Relaxed structures from a DFT study of these cases:
- bis(ethylcyclopentadienyl)ruthenium adsorbed on a full inhibitor layer of benzenethiol (bound by PhSH → C6H5S* + ½ H2; 2.8 per nm²) on bare TiN(100)
- the reaction [C6H5S]* + Ru(EtCp)2 → EtCp* + [C6H5S]Ru(EtCp) (Ru(EtCp)2 = bis(ethylcyclopentadienyl)ruthenium) at a full inhibitor layer of benzenethiol (bound by PhSH → C6H5S* + ½ H2; 2.8 per nm²) on bare TiN(100)
- bis(ethylcyclopentadienyl)ruthenium adsorbed on a full inhibitor layer of benzenethiol (bound by PhSH → C6H5S* + ½ H2; 2.8 per nm²), less one molecule per cell, on bare TiN(100)
- the reaction [C6H5S]* + Ru(EtCp)2 → EtCp* + [C6H5S]Ru(EtCp) (Ru(EtCp)2 = bis(ethylcyclopentadienyl)ruthenium) at a full inhibitor layer of benzenethiol (bound by PhSH → C6H5S* + ½ H2; 2.8 per nm²), less one molecule per cell, on bare TiN(100)

They can include metastable forms and reference structures, such as a clean host or a free molecule. Learned potentials proposed many of the starting structures, and made any amorphous part.

A slab (C44H43N80RuS5Ti80), relaxed in r2SCAN+rVV10 with the first 80 atoms held:
253
Lattice="13.3585 0 0 0 13.3585 0 0 0 30" pbc="T T F"
N 0 0 6
N 6.679 0 6
Ti 4.676 0.668 6
Ti 11.355 0.668 6
N 2.672 1.336 6
N 9.351 1.336 6
Ti 0.668 2.004 6
Ti 7.347 2.004 6
N 5.343 2.672 6
N 12.023 2.672 6
Ti 3.34 3.34 6
Ti 10.019 3.34 6
N 1.336 4.008 6
N 8.015 4.008 6
Ti 6.011 4.676 6
Ti 12.691 4.676 6
N 4.008 5.343 6
N 10.687 5.343 6
Ti 2.004 6.011 6
Ti 8.683 6.011 6
N 0 6.679 6
N 6.679 6.679 6
Ti 4.676 7.347 6
Ti 11.355 7.347 6
N 2.672 8.015 6
N 9.351 8.015 6
Ti 0.668 8.683 6
Ti 7.347 8.683 6
N 5.343 9.351 6
N 12.023 9.351 6
Ti 3.34 10.019 6
Ti 10.019 10.019 6
N 1.336 10.687 6
N 8.015 10.687 6
Ti 6.011 11.355 6
Ti 12.691 11.355 6
N 4.008 12.023 6
N 10.687 12.023 6
Ti 2.004 12.691 6
Ti 8.683 12.691 6
Ti 0 0 8.112
Ti 6.679 0 8.112
N 4.676 0.668 8.112
N 11.355 0.668 8.112
Ti 2.672 1.336 8.112
Ti 9.351 1.336 8.112
N 0.668 2.004 8.112
N 7.347 2.004 8.112
Ti 5.343 2.672 8.112
Ti 12.023 2.672 8.112
N 3.34 3.34 8.112
N 10.019 3.34 8.112
Ti 1.336 4.008 8.112
Ti 8.015 4.008 8.112
N 6.011 4.676 8.112
N 12.691 4.676 8.112
Ti 4.008 5.343 8.112
Ti 10.687 5.343 8.112
N 2.004 6.011 8.112
N 8.683 6.011 8.112
Ti 0 6.679 8.112
Ti 6.679 6.679 8.112
N 4.676 7.347 8.112
N 11.355 7.347 8.112
Ti 2.672 8.015 8.112
Ti 9.351 8.015 8.112
N 0.668 8.683 8.112
N 7.347 8.683 8.112
Ti 5.343 9.351 8.112
Ti 12.023 9.351 8.112
N 3.34 10.019 8.112
N 10.019 10.019 8.112
Ti 1.336 10.687 8.112
Ti 8.015 10.687 8.112
N 6.011 11.355 8.112
N 12.691 11.355 8.112
Ti 4.008 12.023 8.112
Ti 10.687 12.023 8.112
N 2.004 12.691 8.112
N 8.683 12.691 8.112
Ti 11.337 0.639 10.241
Ti 4.67 0.66 10.228
N 2.671 1.336 10.25
Ti 0.676 2.009 10.225
Ti 7.355 1.994 10.234
N 5.345 2.671 10.241
N 12.02 2.665 10.244
Ti 3.34 3.369 10.218
Ti 10.019 3.363 10.224
N 1.328 4.009 10.242
N 8.009 4.004 10.248
Ti 6.004 4.685 10.225
Ti 12.677 4.684 10.224
Ti 2.013 5.995 10.222
Ti 8.698 5.991 10.231
N 0.003 6.691 10.248
N 6.682 6.68 10.243
Ti 4.662 7.327 10.231
Ti 11.341 7.331 10.23
N 2.668 8.018 10.246
N 9.353 8.02 10.248
Ti 0.672 8.721 10.245
Ti 7.351 8.686 10.22
N 5.341 9.344 10.241
N 12.022 9.347 10.245
Ti 3.343 10.036 10.231
Ti 10.039 10.052 10.246
N 8.02 10.683 10.245
Ti 6.014 11.36 10.206
Ti 12.695 11.352 10.231
Ti 2.001 12.66 10.238
Ti 8.677 12.679 10.243
N 0.001 0.002 10.253
N 6.679 0.001 10.264
N 9.351 1.335 10.258
N 4.008 5.346 10.251
N 10.688 5.344 10.256
N 1.34 10.687 10.26
N 4.01 12.026 10.268
N 10.687 12.024 10.265
Ti 5.354 2.68 12.232
Ti 12.027 2.677 12.237
Ti 6.671 6.685 12.236
Ti 13.351 6.688 12.234
Ti 2.671 8.007 12.245
Ti 9.351 8.003 12.248
N 6.033 11.306 12.19
N 4.66 0.713 12.311
Ti 9.332 1.334 12.276
Ti 2.663 1.353 12.27
N 0.666 2.008 12.336
N 3.341 3.339 12.278
N 10.019 3.328 12.293
Ti 1.326 4.005 12.276
Ti 8.013 4.008 12.293
N 6.018 4.678 12.331
N 12.703 4.679 12.327
N 1.98 6.023 12.331
N 8.668 6.023 12.345
N 7.346 8.674 12.316
Ti 5.348 9.338 12.274
Ti 12.01 9.361 12.273
N 3.36 10.008 12.325
Ti 8.024 10.667 12.285
N 12.704 11.349 12.281
Ti 6.649 13.348 12.349
Ti 0 13.356 12.261
N 11.358 0.691 12.358
N 7.341 1.998 12.365
Ti 4.001 5.338 12.404
Ti 10.688 5.341 12.42
N 4.67 7.344 12.37
N 11.355 7.35 12.37
N 0.671 8.68 12.387
N 10.018 10.017 12.375
Ti 4.037 12.052 12.356
N 2.017 12.714 12.35
N 8.671 12.69 12.365
Ti 1.377 10.683 12.452
Ti 10.695 12.042 12.451
H 12.481 9.855 14.359
S 5.445 12.534 14.604
H 2.305 8.271 14.75
S 1.575 11.163 14.832
S 3.841 5.114 14.871
S 10.659 5.068 14.877
H 7.789 5.329 14.886
C 6.126 10.944 14.902
S 11.053 12.361 14.86
C 2.69 3.789 15.03
C 8.023 4.28 15.028
C 5.265 9.833 14.998
H 4.192 10.001 14.978
C 7.515 10.729 14.982
H 8.201 11.574 14.951
H 4.2 2.244 15.11
C 3.135 2.452 15.131
C 9.37 3.887 15.069
C 1.309 4.021 15.101
H 0.936 5.041 15.074
C 8.01 9.442 15.227
C 11.769 9.69 15.172
C 2.239 1.407 15.333
C 9.649 2.53 15.327
C 0.414 2.967 15.336
C 7.001 3.375 15.335
H 5.977 3.741 15.345
C 5.779 8.558 15.255
H 9.079 9.296 15.318
H 2.61 0.391 15.436
H 10.678 2.187 15.358
H 12.719 3.212 15.439
H 12.242 7.609 15.392
H 5.091 7.729 15.385
C 7.151 8.362 15.385
C 0.868 1.663 15.454
H 0.179 0.844 15.636
C 8.625 1.636 15.62
H 7.548 7.387 15.643
C 7.297 2.061 15.655
C 1.889 8.527 15.723
C 11.111 10.812 15.697
H 8.883 0.605 15.84
C 11.721 8.46 15.814
H 6.512 1.362 15.914
C 1.481 9.839 15.986
H 2.142 6.539 16.462
C 1.796 7.539 16.695
C 10.489 10.68 16.944
H 5.834 5.358 17.049
C 11.045 8.329 17.022
H 9.11 5.874 17.296
C 1 10.134 17.271
H 10 11.542 17.381
H 11.008 7.367 17.518
H 0.68 11.146 17.488
C 10.461 9.453 17.596
C 6.081 6.165 17.723
H 4.181 7.357 17.794
H 2.421 3.244 17.935
H 8.254 4.491 17.938
H 3.305 4.779 17.98
C 1.304 7.843 17.958
C 5.202 7.221 18.118
C 8.566 5.511 18.18
C 0.914 9.148 18.241
C 7.345 6.353 18.377
C 2.876 3.984 18.595
H 9.954 9.372 18.551
H 1.239 7.07 18.715
H 4.711 2.878 18.834
C 5.915 8.072 19.015
H 2.077 4.418 19.202
H 10.376 4.857 19.173
C 7.231 7.54 19.173
H 0.528 9.401 19.221
C 9.512 5.494 19.373
C 3.95 3.345 19.468
H 5.527 8.961 19.487
H 9.885 6.494 19.604
H 8.004 7.954 19.802
Ru 5.773 6.063 19.862
H 3.501 2.532 20.054
H 9 5.119 20.262
C 4.627 4.293 20.408
H 6.665 3.395 20.627
C 5.965 4.169 20.907
H 3.05 5.816 20.88
C 4.05 5.443 21.04
C 6.209 5.232 21.83
C 5.022 6.021 21.911
H 7.125 5.406 22.373
H 4.883 6.898 22.524

A slab (C44H43N80RuS5Ti80), relaxed in r2SCAN+rVV10 with the first 80 atoms held:
253
Lattice="13.3585 0 0 0 13.3585 0 0 0 30" pbc="T T F"
N 0 0 6
N 6.679 0 6
Ti 4.676 0.668 6
Ti 11.355 0.668 6
N 2.672 1.336 6
N 9.351 1.336 6
Ti 0.668 2.004 6
Ti 7.347 2.004 6
N 5.343 2.672 6
N 12.023 2.672 6
Ti 3.34 3.34 6
Ti 10.019 3.34 6
N 1.336 4.008 6
N 8.015 4.008 6
Ti 6.011 4.676 6
Ti 12.691 4.676 6
N 4.008 5.343 6
N 10.687 5.343 6
Ti 2.004 6.011 6
Ti 8.683 6.011 6
N 0 6.679 6
N 6.679 6.679 6
Ti 4.676 7.347 6
Ti 11.355 7.347 6
N 2.672 8.015 6
N 9.351 8.015 6
Ti 0.668 8.683 6
Ti 7.347 8.683 6
N 5.343 9.351 6
N 12.023 9.351 6
Ti 3.34 10.019 6
Ti 10.019 10.019 6
N 1.336 10.687 6
N 8.015 10.687 6
Ti 6.011 11.355 6
Ti 12.691 11.355 6
N 4.008 12.023 6
N 10.687 12.023 6
Ti 2.004 12.691 6
Ti 8.683 12.691 6
Ti 0 0 8.112
Ti 6.679 0 8.112
N 4.676 0.668 8.112
N 11.355 0.668 8.112
Ti 2.672 1.336 8.112
Ti 9.351 1.336 8.112
N 0.668 2.004 8.112
N 7.347 2.004 8.112
Ti 5.343 2.672 8.112
Ti 12.023 2.672 8.112
N 3.34 3.34 8.112
N 10.019 3.34 8.112
Ti 1.336 4.008 8.112
Ti 8.015 4.008 8.112
N 6.011 4.676 8.112
N 12.691 4.676 8.112
Ti 4.008 5.343 8.112
Ti 10.687 5.343 8.112
N 2.004 6.011 8.112
N 8.683 6.011 8.112
Ti 0 6.679 8.112
Ti 6.679 6.679 8.112
N 4.676 7.347 8.112
N 11.355 7.347 8.112
Ti 2.672 8.015 8.112
Ti 9.351 8.015 8.112
N 0.668 8.683 8.112
N 7.347 8.683 8.112
Ti 5.343 9.351 8.112
Ti 12.023 9.351 8.112
N 3.34 10.019 8.112
N 10.019 10.019 8.112
Ti 1.336 10.687 8.112
Ti 8.015 10.687 8.112
N 6.011 11.355 8.112
N 12.691 11.355 8.112
Ti 4.008 12.023 8.112
Ti 10.687 12.023 8.112
N 2.004 12.691 8.112
N 8.683 12.691 8.112
Ti 11.337 0.64 10.241
Ti 4.67 0.66 10.228
N 2.671 1.336 10.249
Ti 0.675 2.009 10.225
Ti 7.355 1.994 10.234
N 5.345 2.671 10.241
N 12.02 2.665 10.244
Ti 3.34 3.368 10.218
Ti 10.019 3.363 10.224
N 1.328 4.009 10.242
N 8.009 4.004 10.248
Ti 6.004 4.685 10.225
Ti 12.677 4.684 10.224
Ti 2.013 5.995 10.222
Ti 8.698 5.992 10.231
N 0.003 6.691 10.248
N 6.682 6.68 10.243
Ti 4.661 7.327 10.231
Ti 11.341 7.332 10.23
N 2.668 8.018 10.246
N 9.353 8.02 10.248
Ti 0.672 8.721 10.245
Ti 7.351 8.686 10.22
N 5.34 9.344 10.241
N 12.022 9.347 10.245
Ti 3.343 10.036 10.232
Ti 10.039 10.052 10.246
N 8.02 10.683 10.244
Ti 6.014 11.36 10.205
Ti 12.695 11.352 10.231
Ti 2.001 12.66 10.237
Ti 8.677 12.679 10.243
N 0.001 0.002 10.254
N 6.678 0 10.264
N 9.351 1.335 10.258
N 4.008 5.346 10.25
N 10.688 5.344 10.256
N 1.34 10.688 10.26
N 4.01 12.026 10.268
N 10.687 12.024 10.265
Ti 5.355 2.68 12.232
Ti 12.028 2.677 12.238
Ti 6.671 6.685 12.236
Ti 13.351 6.687 12.234
Ti 2.669 8.007 12.245
Ti 9.352 8.004 12.248
N 6.032 11.306 12.19
N 4.66 0.713 12.312
Ti 9.332 1.335 12.276
Ti 2.663 1.353 12.269
N 0.666 2.008 12.337
N 3.341 3.34 12.278
N 10.019 3.328 12.292
Ti 1.326 4.006 12.277
Ti 8.013 4.009 12.293
N 6.018 4.679 12.33
N 12.703 4.679 12.327
N 1.98 6.023 12.33
N 8.668 6.023 12.344
N 7.345 8.674 12.317
Ti 5.347 9.338 12.273
Ti 12.011 9.36 12.273
N 3.36 10.008 12.325
Ti 8.024 10.666 12.285
N 12.704 11.35 12.281
N 2.017 12.714 12.349
Ti 6.649 13.348 12.349
Ti -0.001 13.356 12.262
N 11.358 0.691 12.358
N 7.341 1.998 12.365
Ti 4.001 5.338 12.403
Ti 10.688 5.341 12.419
N 4.67 7.345 12.37
N 11.355 7.35 12.37
N 0.671 8.68 12.388
N 10.018 10.017 12.375
Ti 4.037 12.052 12.356
N 8.671 12.69 12.365
Ti 1.377 10.685 12.453
Ti 10.695 12.041 12.451
H 12.479 9.849 14.363
S 5.445 12.535 14.604
H 2.348 8.292 14.763
S 1.573 11.17 14.831
S 3.843 5.119 14.869
S 10.652 5.068 14.876
H 7.784 5.329 14.886
C 6.124 10.945 14.903
H 8.201 11.57 14.941
S 11.052 12.358 14.861
C 2.69 3.797 15.03
C 8.017 4.279 15.025
C 5.262 9.835 15.007
H 4.19 10.005 14.989
C 7.514 10.727 14.978
H 4.196 2.248 15.116
C 3.131 2.46 15.137
C 9.364 3.886 15.064
C 1.309 4.033 15.1
H 0.94 5.054 15.072
C 8.007 9.44 15.223
C 11.763 9.685 15.173
C 2.233 1.417 15.341
C 9.643 2.529 15.321
C 0.411 2.982 15.338
C 6.995 3.374 15.335
H 5.972 3.741 15.348
C 5.774 8.561 15.268
H 9.076 9.292 15.309
H 2.601 0.401 15.447
H 10.673 2.186 15.351
H 12.717 3.23 15.44
H 12.23 7.602 15.392
H 5.085 7.734 15.406
C 7.147 8.362 15.391
C 0.863 1.677 15.461
H 0.171 0.86 15.646
C 8.62 1.635 15.616
C 7.292 2.06 15.653
H 7.544 7.388 15.653
C 1.909 8.54 15.728
C 11.105 10.808 15.695
H 8.878 0.604 15.835
C 11.707 8.454 15.812
H 6.508 1.361 15.914
C 1.477 9.846 15.984
H 2.181 6.556 16.472
C 1.816 7.551 16.699
C 10.475 10.674 16.939
C 11.024 8.322 17.015
H 5.819 5.395 17.057
H 9.111 5.806 17.295
C 0.971 10.134 17.261
H 9.985 11.538 17.374
H 10.978 7.359 17.508
H 0.631 11.141 17.471
C 10.438 9.446 17.588
C 6.097 6.178 17.749
H 2.353 3.334 17.902
H 8.223 4.431 17.911
H 4.227 7.419 17.875
H 3.281 4.843 17.968
C 1.298 7.848 17.954
C 8.566 5.437 18.175
C 5.25 7.249 18.18
C 0.884 9.147 18.229
C 7.37 6.308 18.402
H 9.923 9.364 18.538
C 2.836 4.048 18.572
H 1.23 7.074 18.709
H 4.645 2.892 18.767
H 10.362 4.704 19.134
C 5.992 8.049 19.102
H 2.057 4.492 19.195
C 7.294 7.472 19.237
H 0.478 9.395 19.204
C 3.901 3.362 19.418
C 9.522 5.364 19.357
H 9.931 6.347 19.604
H 5.627 8.925 19.618
Ru 5.797 6.022 19.879
H 8.076 7.834 19.887
H 3.437 2.546 19.988
H 9.008 4.987 20.244
C 4.609 4.27 20.377
H 6.631 3.322 20.546
C 5.949 4.099 20.862
H 3.079 5.829 20.892
C 4.065 5.417 21.045
C 6.226 5.129 21.814
C 5.059 5.947 21.926
H 7.156 5.274 22.345
H 4.952 6.82 22.552

A slab (C44H43N80RuS5Ti80), relaxed in r2SCAN+rVV10 with the first 80 atoms held:
253
Lattice="13.3585 0 0 0 13.3585 0 0 0 30" pbc="T T F"
N 0 0 6
N 6.679 0 6
Ti 4.676 0.668 6
Ti 11.355 0.668 6
N 2.672 1.336 6
N 9.351 1.336 6
Ti 0.668 2.004 6
Ti 7.347 2.004 6
N 5.343 2.672 6
N 12.023 2.672 6
Ti 3.34 3.34 6
Ti 10.019 3.34 6
N 1.336 4.008 6
N 8.015 4.008 6
Ti 6.011 4.676 6
Ti 12.691 4.676 6
N 4.008 5.343 6
N 10.687 5.343 6
Ti 2.004 6.011 6
Ti 8.683 6.011 6
N 0 6.679 6
N 6.679 6.679 6
Ti 4.676 7.347 6
Ti 11.355 7.347 6
N 2.672 8.015 6
N 9.351 8.015 6
Ti 0.668 8.683 6
Ti 7.347 8.683 6
N 5.343 9.351 6
N 12.023 9.351 6
Ti 3.34 10.019 6
Ti 10.019 10.019 6
N 1.336 10.687 6
N 8.015 10.687 6
Ti 6.011 11.355 6
Ti 12.691 11.355 6
N 4.008 12.023 6
N 10.687 12.023 6
Ti 2.004 12.691 6
Ti 8.683 12.691 6
Ti 0 0 8.112
Ti 6.679 0 8.112
N 4.676 0.668 8.112
N 11.355 0.668 8.112
Ti 2.672 1.336 8.112
Ti 9.351 1.336 8.112
N 0.668 2.004 8.112
N 7.347 2.004 8.112
Ti 5.343 2.672 8.112
Ti 12.023 2.672 8.112
N 3.34 3.34 8.112
N 10.019 3.34 8.112
Ti 1.336 4.008 8.112
Ti 8.015 4.008 8.112
N 6.011 4.676 8.112
N 12.691 4.676 8.112
Ti 4.008 5.343 8.112
Ti 10.687 5.343 8.112
N 2.004 6.011 8.112
N 8.683 6.011 8.112
Ti 0 6.679 8.112
Ti 6.679 6.679 8.112
N 4.676 7.347 8.112
N 11.355 7.347 8.112
Ti 2.672 8.015 8.112
Ti 9.351 8.015 8.112
N 0.668 8.683 8.112
N 7.347 8.683 8.112
Ti 5.343 9.351 8.112
Ti 12.023 9.351 8.112
N 3.34 10.019 8.112
N 10.019 10.019 8.112
Ti 1.336 10.687 8.112
Ti 8.015 10.687 8.112
N 6.011 11.355 8.112
N 12.691 11.355 8.112
Ti 4.008 12.023 8.112
Ti 10.687 12.023 8.112
N 2.004 12.691 8.112
N 8.683 12.691 8.112
Ti 11.346 0.646 10.214
Ti 4.683 0.658 10.231
N 9.35 1.343 10.249
Ti 0.666 2.003 10.229
Ti 7.34 1.992 10.224
N 12.018 2.669 10.242
Ti 3.342 3.357 10.214
Ti 10.026 3.376 10.234
N 1.329 4.004 10.241
N 8.009 4.004 10.247
Ti 6.002 4.689 10.243
Ti 12.68 4.683 10.215
N 10.685 5.347 10.249
Ti 2.017 5.99 10.231
Ti 8.686 6.003 10.228
N 0.005 6.687 10.241
Ti 4.672 7.32 10.229
Ti 11.34 7.321 10.224
N 2.674 8.01 10.243
N 9.352 8.023 10.241
Ti 0.682 8.711 10.231
Ti 7.35 8.685 10.236
N 12.024 9.347 10.243
Ti 3.338 10.025 10.22
Ti 10.028 10.052 10.234
N 8.016 10.686 10.246
Ti 6.025 11.372 10.239
Ti 12.71 11.357 10.216
Ti 1.988 12.663 10.237
Ti 8.661 12.685 10.242
N 6.677 0.003 10.266
N 13.357 0.002 10.263
N 2.669 1.331 10.251
N 5.343 2.671 10.254
N 4.008 5.338 10.258
N 6.681 6.681 10.256
N 5.345 9.349 10.255
N 1.343 10.683 10.254
N 4.008 12.022 10.263
N 10.688 12.026 10.254
Ti 9.342 1.342 12.242
Ti 12.026 2.682 12.24
Ti 13.354 6.681 12.226
Ti 2.68 8.002 12.242
Ti 9.351 8.005 12.236
Ti 12.04 9.359 12.243
N 4.643 0.679 12.298
N 11.343 0.71 12.283
Ti 2.643 1.344 12.267
N 0.657 2.001 12.341
N 7.355 2.02 12.343
Ti 5.348 2.672 12.267
N 3.326 3.315 12.259
Ti 1.319 4.001 12.283
Ti 8.029 4.008 12.265
N 6.025 4.67 12.348
N 12.696 4.68 12.312
N 8.67 6.024 12.321
Ti 6.656 6.693 12.297
N 4.662 7.337 12.34
N 11.365 7.366 12.344
Ti 5.352 9.342 12.259
N 3.369 9.99 12.309
N 10.04 10.019 12.329
Ti 8.019 10.696 12.29
N 6.008 11.335 12.341
N 12.717 11.319 12.267
Ti 4.009 12.021 12.291
N 1.998 12.711 12.334
Ti 13.336 13.34 12.306
Ti 6.666 0.02 12.425
N 10.021 3.34 12.371
Ti 3.988 5.313 12.409
Ti 10.686 5.354 12.418
N 1.988 6.017 12.354
N 0.671 8.677 12.375
N 7.35 8.684 12.354
Ti 1.36 10.677 12.436
Ti 10.701 12.045 12.372
N 8.685 12.706 12.374
H 8.861 10.08 14.264
H 8.053 4.873 14.386
H 11.109 9.755 14.465
H 7.504 11.273 14.53
H 1.39 8.245 14.675
S 11.475 12.678 14.662
S 5.79 0.249 14.758
S 3.938 4.732 14.846
H 1.063 5.226 14.84
S 10.794 5.66 14.846
S 1.8 11.194 14.777
H 6.247 5.86 14.868
C 8.411 10.811 14.946
C 2.55 3.673 14.982
C 1.233 4.161 14.957
C 6.317 6.919 15.082
H 9.146 11.594 15.1
H 3.749 1.889 15.219
C 2.739 2.288 15.192
C 0.152 3.314 15.234
C 8.414 4.301 15.241
H 4.161 7.524 15.164
H 12.513 3.746 15.252
C 5.196 7.794 15.289
H 8.671 0.42 15.393
H 8.525 7.255 15.399
C 7.512 7.642 15.424
C 11.531 9.998 15.439
C 1.657 1.458 15.461
C 0.359 1.973 15.509
H 1.829 0.401 15.644
H 6.503 3.407 15.644
H 12.88 1.323 15.73
C 9.725 4.534 15.675
C 1.684 8.541 15.679
C 5.698 9.058 15.717
C 7.124 8.955 15.84
C 11.758 11.339 15.767
C 7.526 3.535 15.986
C 1.914 9.896 15.951
H 5.105 9.93 15.96
H 11.517 7.957 16.093
C 8.042 10.058 16.211
C 6.736 13.315 16.212
C 8.122 0.113 16.277
C 11.711 8.987 16.375
H 1.594 6.546 16.461
C 1.762 7.591 16.691
H 8.946 9.661 16.68
C 10.134 3.944 16.877
H 7.563 10.728 16.924
C 12.184 11.635 17.069
C 7.942 2.975 17.187
H 11.14 4.124 17.24
Ru 6.27 7.528 17.188
C 2.228 10.263 17.269
H 12.377 12.668 17.339
H 4.971 12.833 17.34
C 6.049 12.949 17.38
H 2.399 11.31 17.492
C 8.81 13.224 17.456
H 9.889 13.328 17.466
C 9.246 3.18 17.622
C 12.114 9.298 17.667
H 7.257 2.378 17.776
H 9.27 6.19 17.985
C 2.047 7.972 17.995
C 12.351 10.627 18.006
H 6.771 4.902 18.345
C 2.279 9.314 18.276
H 12.254 8.512 18.398
H 9.577 2.739 18.556
C 6.536 5.915 18.63
C 6.737 12.735 18.567
C 8.124 12.86 18.609
H 4.299 5.928 18.661
H 9.43 7.798 18.667
C 5.228 6.459 18.797
C 8.989 6.812 18.839
H 2.084 7.231 18.785
C 7.5 6.947 18.88
H 12.679 10.88 19.007
C 5.372 7.833 19.154
C 6.768 8.131 19.211
H 4.571 8.531 19.333
H 2.493 9.63 19.292
H 7.204 9.092 19.443
H 6.187 12.454 19.459
H 8.664 12.671 19.53
H 10.642 6.113 20.065
C 9.555 6.2 20.121
H 9.144 5.202 20.285
H 9.306 6.81 20.992
